Relaxed structures: Fm-3m Pd(100) on R-3c Al6Ge5(11-20)

10 cells of Pd(100) on 1 of Al6Ge5(11-20), with [010] along [1-10-1]; the film is strained by +3.0% and −2.0% in the plane and −0.4% along its normal. The learned potential PET-MAD placed the film on the substrate, for up to three pairs of terminations. DFT then relaxed up to 6 Å on each side of the interface, with the rest of the substrate held and the rest of the film rigid, and the same atoms of each slab alone.

The interface (48 Al, 40 Ge and 60 Pd atoms), relaxed in r2SCAN+rVV10:
148
Lattice="7.6489 0 0 -1.7556 10.025 0 0 0 46.08" pbc="T T F"
Ge 3.507 6.195 6.772
Al 5.982 6.365 6.841
Ge 5.341 8.855 6.79
Al 3.373 0.942 6.866
Al -0.418 4.093 6.887
Al 2.864 8.685 6.852
Ge 1.471 2.509 7.088
Al 0.965 0.317 8.302
Al 2 4.702 8.293
Ge 0.09 6.367 8.73
Ge 1.108 8.665 8.729
Ge 4.68 1.462 8.94
Ge 5.925 3.559 8.956
Al 4.378 5.507 9.187
Al 4.475 9.548 9.208
Al 2.904 1.735 10.665
Al 0.06 3.284 10.673
Ge 4.42 7.52 10.688
Ge 0.587 0.721 10.821
Ge 2.373 4.296 10.811
Al -0.961 6.26 11.061
Al 2.149 8.774 11.062
Al 2.833 6.305 12.252
Al 6.007 8.732 12.252
Ge 4.457 0.752 12.547
Ge 6.139 4.26 12.547
Al 6.797 1.727 12.746
Al 3.799 3.286 12.746
Ge 0.596 7.519 12.831
Al 0.374 5.299 14.051
Al 0.817 9.738 14.051
Ge 0.844 1.436 14.545
Ge 2.102 3.576 14.545
Ge 3.791 6.449 14.545
Ge 5.049 8.589 14.545
Al 5.076 0.286 15.04
Al 5.519 4.726 15.04
Ge 5.298 2.506 16.26
Al 2.094 6.739 16.345
Al -0.903 8.298 16.345
Ge -0.246 5.765 16.543
Ge 1.437 9.273 16.543
Al -0.114 1.293 16.839
Al 3.06 3.72 16.839
Al 3.711 1.293 17.962
Al 6.885 3.72 17.962
Ge 3.579 5.765 18.258
Ge 5.261 9.273 18.258
Ge 1.473 2.506 18.541
Al 5.919 6.739 18.457
Al 2.921 8.298 18.457
Al 1.252 0.286 19.761
Al 1.695 4.726 19.761
Ge 4.669 1.436 20.256
Ge 5.927 3.576 20.256
Ge -0.033 6.449 20.256
Ge 1.225 8.589 20.256
Al 4.199 5.299 20.75
Al 4.642 9.738 20.75
Ge 4.42 7.519 21.97
Al 2.972 1.727 22.055
Al -0.025 3.286 22.055
Ge 0.632 0.752 22.254
Ge 2.315 4.26 22.254
Al -0.992 6.305 22.55
Al 2.183 8.732 22.55
Al 2.777 6.283 23.644
Al 6.059 8.754 23.651
Ge 4.387 0.693 24.046
Ge 6.211 4.311 24.031
Al 6.643 1.742 24.078
Al 3.954 3.262 24.083
Ge 0.593 7.509 24.306
Al 0.325 5.265 25.523
Al 0.862 9.74 25.52
Ge 0.8 1.471 25.713
Ge 2.164 3.545 25.724
Ge 3.662 6.545 25.954
Ge 5.138 8.522 25.956
Ge 6.106 3.366 27.953
Ge 0.488 5.504 28.037
Al 2.493 7.47 28.025
Al -1.325 7.605 28.027
Al 0.472 1.521 28.15
Al 2.512 3.401 28.146
Al 4.395 5.451 28.059
Ge 0.755 9.611 28.061
Al 4.368 9.624 28.057
Pd 6.144 1.493 29.641
Pd 0.472 3.518 29.627
Pd 0.59 7.541 29.622
Pd 2.458 1.49 29.673
Pd 4.348 3.505 29.706
Pd 2.458 5.498 29.655
Pd 6.255 5.552 29.654
Pd 4.406 7.531 29.657
Pd 2.56 9.505 29.672
Pd -1.294 9.55 29.656
Pd 0.473 1.522 31.64
Pd 2.417 3.499 31.65
Pd 4.315 1.499 31.687
Pd 6.253 3.517 31.671
Pd 0.541 5.522 31.655
Pd 4.364 5.525 31.654
Pd 2.485 7.514 31.67
Pd 6.323 7.527 31.665
Pd 0.614 9.519 31.67
Pd 4.445 9.529 31.657
Pd 2.381 1.506 33.608
Pd 6.234 1.51 33.613
Pd 0.519 3.516 33.614
Pd 4.331 3.515 33.611
Pd 2.457 5.516 33.608
Pd 6.278 5.514 33.61
Pd 0.577 7.517 33.616
Pd 4.405 7.516 33.608
Pd -1.301 9.53 33.613
Pd 2.527 9.528 33.615
Pd 0.484 1.506 35.531
Pd 4.308 1.506 35.531
Pd 2.427 3.511 35.531
Pd 6.252 3.511 35.531
Pd 0.546 5.516 35.531
Pd 4.371 5.516 35.531
Pd 2.49 7.521 35.531
Pd 6.314 7.521 35.531
Pd 0.609 9.526 35.531
Pd 4.433 9.526 35.531
Pd 2.396 1.505 37.45
Pd 6.221 1.505 37.45
Pd 0.515 3.51 37.45
Pd 4.34 3.51 37.45
Pd 2.459 5.515 37.45
Pd 6.283 5.515 37.45
Pd 0.578 7.52 37.45
Pd 4.402 7.52 37.45
Pd -1.303 9.525 37.45
Pd 2.522 9.525 37.45
Pd 0.484 1.504 39.357
Pd 4.308 1.504 39.357
Pd 2.427 3.509 39.357
Pd 6.252 3.509 39.357
Pd 0.547 5.514 39.357
Pd 4.371 5.514 39.357
Pd 2.49 7.519 39.357
Pd 6.315 7.519 39.357
Pd 0.609 9.524 39.357
Pd 4.434 9.524 39.357

The slab of R-3c Al6Ge5(11-20) alone (48 Al and 40 Ge atoms), relaxed in r2SCAN+rVV10:
88
Lattice="7.6489 0 0 -1.7556 10.025 0 0 0 34.56" pbc="T T F"
Ge 3.507 6.195 6.657
Al 5.982 6.365 6.725
Al 2.864 8.685 6.736
Ge 5.341 8.855 6.674
Al 3.373 0.942 6.75
Al -0.418 4.093 6.771
Ge 1.471 2.509 6.972
Al 0.965 0.317 8.187
Al 2 4.702 8.177
Ge 0.09 6.367 8.615
Ge 1.108 8.665 8.614
Ge 4.68 1.462 8.825
Ge 5.925 3.559 8.84
Al 4.378 5.507 9.072
Al 4.475 9.548 9.092
Al 2.904 1.735 10.549
Al 0.06 3.284 10.558
Ge 4.42 7.52 10.573
Ge 0.587 0.721 10.706
Ge 2.373 4.296 10.695
Al -0.961 6.26 10.945
Al 2.149 8.774 10.946
Al 2.833 6.305 12.136
Al 6.007 8.732 12.136
Ge 4.457 0.752 12.432
Ge 6.139 4.26 12.432
Al 6.797 1.727 12.631
Al 3.799 3.286 12.631
Ge 0.596 7.519 12.715
Al 0.374 5.299 13.935
Al 0.817 9.738 13.935
Ge 0.844 1.436 14.43
Ge 2.102 3.576 14.43
Ge 3.791 6.449 14.43
Ge 5.049 8.589 14.43
Al 5.076 0.286 14.924
Al 5.519 4.726 14.924
Ge 5.298 2.506 16.144
Al 2.094 6.739 16.229
Al -0.903 8.298 16.229
Ge -0.246 5.765 16.428
Ge 1.437 9.273 16.428
Al -0.114 1.293 16.724
Al 3.06 3.72 16.724
Al 3.711 1.293 17.847
Al 6.885 3.72 17.847
Ge 3.579 5.765 18.142
Ge 5.261 9.273 18.142
Al 5.919 6.739 18.341
Al 2.921 8.298 18.341
Ge 1.473 2.506 18.426
Al 1.252 0.286 19.646
Al 1.695 4.726 19.646
Ge 4.669 1.436 20.14
Ge 5.927 3.576 20.14
Ge -0.033 6.449 20.14
Ge 1.225 8.589 20.14
Al 4.199 5.299 20.635
Al 4.642 9.738 20.635
Al 2.972 1.727 21.939
Al -0.025 3.286 21.939
Ge 4.42 7.519 21.855
Ge 0.632 0.752 22.138
Ge 2.315 4.26 22.138
Al -0.992 6.305 22.434
Al 2.183 8.732 22.434
Al 2.859 6.264 23.641
Al 5.982 8.773 23.641
Ge 4.404 0.729 23.894
Ge 6.193 4.282 23.894
Al 6.747 1.715 23.999
Al 3.85 3.297 23.998
Ge 0.596 7.518 24.029
Al 0.5 5.441 25.459
Al 0.692 9.592 25.461
Ge 0.843 1.463 25.728
Ge 2.106 3.546 25.728
Ge 3.897 6.371 26.008
Ge 4.946 8.663 26.008
Al 4.845 0.408 26.418
Al 5.752 4.602 26.418
Al 7.257 0.952 27.822
Al 3.339 4.057 27.823
Ge -0.395 6.142 27.801
Al 2.094 6.377 27.826
Al -0.9 8.659 27.827
Ge 1.59 8.893 27.803
Ge 5.299 2.505 27.883

The strained slab of Fm-3m Pd(100) alone (60 Pd atoms), relaxed in r2SCAN+rVV10:
60
Lattice="7.6489 0 0 -1.7556 10.025 0 0 0 23.04" pbc="T T F"
Pd 2.394 1.512 6.734
Pd 6.22 1.506 6.734
Pd 0.51 3.512 6.735
Pd 4.34 3.512 6.734
Pd 2.457 5.514 6.733
Pd 6.279 5.516 6.733
Pd 0.577 7.52 6.732
Pd 4.399 7.523 6.734
Pd -1.301 9.527 6.735
Pd 2.518 9.528 6.735
Pd 0.482 1.504 8.643
Pd 4.306 1.506 8.642
Pd 2.425 3.511 8.641
Pd 6.25 3.51 8.644
Pd 0.544 5.515 8.641
Pd 4.369 5.516 8.642
Pd 2.486 7.52 8.642
Pd 6.312 7.521 8.64
Pd 0.61 9.524 8.641
Pd 4.43 9.524 8.641
Pd 2.394 1.504 10.561
Pd 6.218 1.503 10.562
Pd 0.513 3.509 10.562
Pd 4.337 3.51 10.561
Pd 2.455 5.514 10.561
Pd 6.28 5.514 10.561
Pd 0.574 7.518 10.562
Pd 4.4 7.52 10.561
Pd -1.305 9.524 10.56
Pd 2.518 9.523 10.561
Pd 0.482 1.504 12.481
Pd 4.307 1.504 12.481
Pd 2.426 3.509 12.481
Pd 6.25 3.509 12.481
Pd 0.545 5.513 12.481
Pd 4.369 5.513 12.481
Pd 2.489 7.518 12.481
Pd 6.313 7.518 12.481
Pd 0.608 9.523 12.481
Pd 4.432 9.523 12.481
Pd 2.395 1.502 14.4
Pd 6.219 1.502 14.4
Pd 0.514 3.507 14.4
Pd 4.339 3.507 14.4
Pd 2.458 5.512 14.4
Pd 6.282 5.512 14.4
Pd 0.577 7.517 14.4
Pd 4.401 7.517 14.4
Pd -1.304 9.522 14.4
Pd 2.52 9.522 14.4
Pd 0.483 1.502 16.308
Pd 4.307 1.502 16.308
Pd 2.426 3.506 16.308
Pd 6.251 3.506 16.308
Pd 0.545 5.511 16.308
Pd 4.37 5.511 16.308
Pd 2.489 7.516 16.308
Pd 6.313 7.516 16.308
Pd 0.608 9.521 16.308
Pd 4.432 9.521 16.308

The interface (48 Al, 40 Ge and 60 Pd atoms), relaxed in r2SCAN+rVV10:
148
Lattice="7.6489 0 0 -1.7556 10.025 0 0 0 48" pbc="T T F"
Ge 5.24 8.697 7.401
Ge 4.097 6.695 8.177
Al 5.539 4.713 8.611
Al 3.693 9.857 9.01
Al -0.991 8.163 9.412
Ge 5.39 2.382 9.487
Al 2.056 6.769 9.572
Ge 1.326 9.298 9.646
Ge -0.14 5.656 9.742
Al 0.09 1.116 10.069
Al 3.354 3.733 10.396
Al 3.72 1.159 11.223
Al 6.856 3.667 11.202
Ge 5.247 9.157 11.52
Ge 3.6 5.905 11.559
Al 6.025 6.65 11.634
Al 2.797 8.413 11.634
Ge 1.504 2.514 11.735
Al 1.244 0.283 13.004
Al 1.704 4.745 13.025
Ge 4.669 1.436 13.52
Ge 5.927 3.576 13.52
Ge -0.033 6.449 13.52
Ge 1.225 8.589 13.52
Al 4.199 5.299 14.015
Al 4.642 9.738 14.015
Ge 4.42 7.519 15.235
Al 2.972 1.727 15.32
Al -0.025 3.286 15.32
Ge 0.632 0.752 15.518
Ge 2.315 4.26 15.518
Al -0.992 6.305 15.814
Al 2.183 8.732 15.814
Al 2.833 6.305 16.937
Al 6.007 8.732 16.937
Ge 4.457 0.752 17.233
Ge 6.139 4.26 17.233
Al 6.797 1.727 17.432
Al 3.799 3.286 17.432
Ge 0.596 7.519 17.516
Al 0.374 5.299 18.736
Al 0.817 9.738 18.736
Ge 0.844 1.436 19.231
Ge 2.102 3.576 19.231
Ge 3.791 6.449 19.231
Ge 5.049 8.589 19.231
Al 5.076 0.286 19.726
Al 5.519 4.726 19.726
Ge 5.298 2.506 20.945
Al 2.094 6.739 21.03
Al -0.903 8.298 21.03
Ge -0.246 5.765 21.229
Ge 1.437 9.273 21.229
Al -0.114 1.293 21.525
Al 3.06 3.72 21.525
Al 3.711 1.293 22.648
Al 6.885 3.72 22.648
Ge 3.579 5.765 22.944
Ge 5.261 9.273 22.944
Al 5.919 6.739 23.142
Al 2.921 8.298 23.142
Ge 1.473 2.506 23.227
Al 1.252 0.286 24.447
Al 1.695 4.726 24.447
Ge 4.669 1.436 24.941
Ge 5.927 3.576 24.941
Ge -0.033 6.449 24.941
Ge 1.225 8.589 24.941
Al 4.665 9.635 25.413
Al 4.202 5.417 25.467
Al 2.895 1.906 26.838
Al 0.242 3.248 26.829
Ge 4.347 7.582 26.755
Ge 0.58 0.672 26.953
Ge 2.451 4.402 26.999
Al 5.745 1.578 27.246
Al -0.989 6.676 27.2
Al 2.036 8.457 27.312
Ge 5.538 4.21 27.484
Ge 3.44 0.429 28.869
Ge 0.489 7.432 29.187
Al 2.296 5.412 29.332
Al -1.326 9.6 29.323
Al 4.093 3.268 29.397
Al 4.256 7.54 29.363
Ge 0.451 3.288 29.456
Ge 6.042 1.276 29.647
Al 6.211 5.415 29.584
Pd 0.54 9.424 30.841
Pd 4.21 5.43 30.89
Pd 2.36 7.417 30.901
Pd 6.222 7.492 30.903
Pd 0.429 1.399 31.043
Pd 2.32 3.425 31.027
Pd 6.105 3.393 31.011
Pd 0.471 5.417 30.989
Pd 4.293 9.368 31.006
Pd 4.096 1.392 31.062
Pd 6.14 5.438 32.949
Pd 0.464 7.429 32.946
Pd 4.279 7.42 32.941
Pd 2.268 1.39 33.019
Pd 6.09 1.387 33.006
Pd 0.396 3.432 33.013
Pd 4.211 3.43 33
Pd 2.361 5.441 33.006
Pd -1.393 9.424 32.978
Pd 2.377 9.391 32.986
Pd 0.351 1.413 34.942
Pd 4.19 1.405 34.936
Pd 2.305 3.425 34.942
Pd 6.122 3.424 34.931
Pd 0.41 5.432 34.925
Pd 4.261 5.427 34.944
Pd 2.371 7.419 34.931
Pd 6.188 7.424 34.913
Pd 0.484 9.418 34.939
Pd 4.316 9.414 34.927
Pd 2.273 1.41 36.853
Pd 6.097 1.41 36.853
Pd 0.392 3.415 36.853
Pd 4.216 3.415 36.853
Pd 2.336 5.42 36.853
Pd 6.16 5.42 36.853
Pd 0.455 7.425 36.853
Pd 4.279 7.425 36.853
Pd -1.426 9.43 36.853
Pd 2.398 9.43 36.853
Pd 0.361 1.409 38.773
Pd 4.186 1.409 38.773
Pd 2.305 3.414 38.773
Pd 6.129 3.414 38.773
Pd 0.424 5.419 38.773
Pd 4.248 5.419 38.773
Pd 2.367 7.424 38.773
Pd 6.192 7.424 38.773
Pd 0.486 9.429 38.773
Pd 4.311 9.429 38.773
Pd 2.273 1.408 40.68
Pd 6.098 1.408 40.68
Pd 0.392 3.413 40.68
Pd 4.217 3.413 40.68
Pd 2.336 5.418 40.68
Pd 6.16 5.418 40.68
Pd 0.455 7.423 40.68
Pd 4.279 7.423 40.68
Pd -1.426 9.428 40.68
Pd 2.399 9.428 40.68

The slab of R-3c Al6Ge5(11-20) alone (48 Al and 40 Ge atoms), relaxed in r2SCAN+rVV10:
88
Lattice="7.6489 0 0 -1.7556 10.025 0 0 0 38.4" pbc="T T F"
Ge 5.24 8.697 7.383
Ge 4.097 6.695 8.159
Al 5.539 4.713 8.592
Al 3.693 9.857 8.991
Al -0.991 8.163 9.394
Ge 5.39 2.382 9.469
Al 2.056 6.769 9.554
Ge 1.326 9.298 9.627
Ge -0.14 5.656 9.723
Al 0.09 1.116 10.05
Al 3.354 3.733 10.378
Al 3.72 1.159 11.205
Al 6.856 3.667 11.184
Ge 3.6 5.905 11.541
Ge 5.247 9.157 11.502
Al 6.025 6.65 11.616
Al 2.797 8.413 11.616
Ge 1.504 2.514 11.716
Al 1.244 0.283 12.985
Al 1.704 4.745 13.007
Ge 4.669 1.436 13.502
Ge 5.927 3.576 13.502
Ge -0.033 6.449 13.502
Ge 1.225 8.589 13.502
Al 4.199 5.299 13.997
Al 4.642 9.738 13.997
Ge 4.42 7.519 15.217
Al 2.972 1.727 15.301
Al -0.025 3.286 15.301
Ge 0.632 0.752 15.5
Ge 2.315 4.26 15.5
Al -0.992 6.305 15.796
Al 2.183 8.732 15.796
Al 2.833 6.305 16.919
Al 6.007 8.732 16.919
Ge 4.457 0.752 17.215
Ge 6.139 4.26 17.215
Al 6.797 1.727 17.414
Al 3.799 3.286 17.414
Ge 0.596 7.519 17.498
Al 0.374 5.299 18.718
Al 0.817 9.738 18.718
Ge 0.844 1.436 19.213
Ge 2.102 3.576 19.213
Ge 3.791 6.449 19.213
Ge 5.049 8.589 19.213
Al 5.076 0.286 19.707
Al 5.519 4.726 19.707
Ge 5.298 2.506 20.927
Al 2.094 6.739 21.012
Al -0.903 8.298 21.012
Ge -0.246 5.765 21.211
Ge 1.437 9.273 21.211
Al -0.114 1.293 21.506
Al 3.06 3.72 21.506
Al 3.711 1.293 22.63
Al 6.885 3.72 22.63
Ge 3.579 5.765 22.925
Ge 5.261 9.273 22.925
Al 5.919 6.739 23.124
Al 2.921 8.298 23.124
Ge 1.473 2.506 23.209
Al 1.252 0.286 24.429
Al 1.695 4.726 24.429
Ge 4.669 1.436 24.923
Ge 5.927 3.576 24.923
Ge -0.033 6.449 24.923
Ge 1.225 8.589 24.923
Al 4.087 5.3 25.409
Al 4.668 9.731 25.494
Al -0.011 3.136 26.735
Ge 4.542 7.446 26.727
Al 3.097 1.726 26.819
Al 6.333 5.599 26.907
Ge 0.775 0.654 26.97
Ge 2.303 4.209 26.956
Al -0.592 8.177 27.075
Al 2.301 8.593 27.272
Al 3.14 6.139 28.542
Ge 4.533 0.648 28.646
Al 6.816 1.528 28.81
Ge 6.244 4.047 28.821
Al 3.82 3.289 29.021
Ge 0.83 7.316 28.998
Al 0.818 4.833 29.483
Al 0.923 9.641 29.829
Ge 1.181 1.559 30.277
Ge 2.32 3.565 31.007
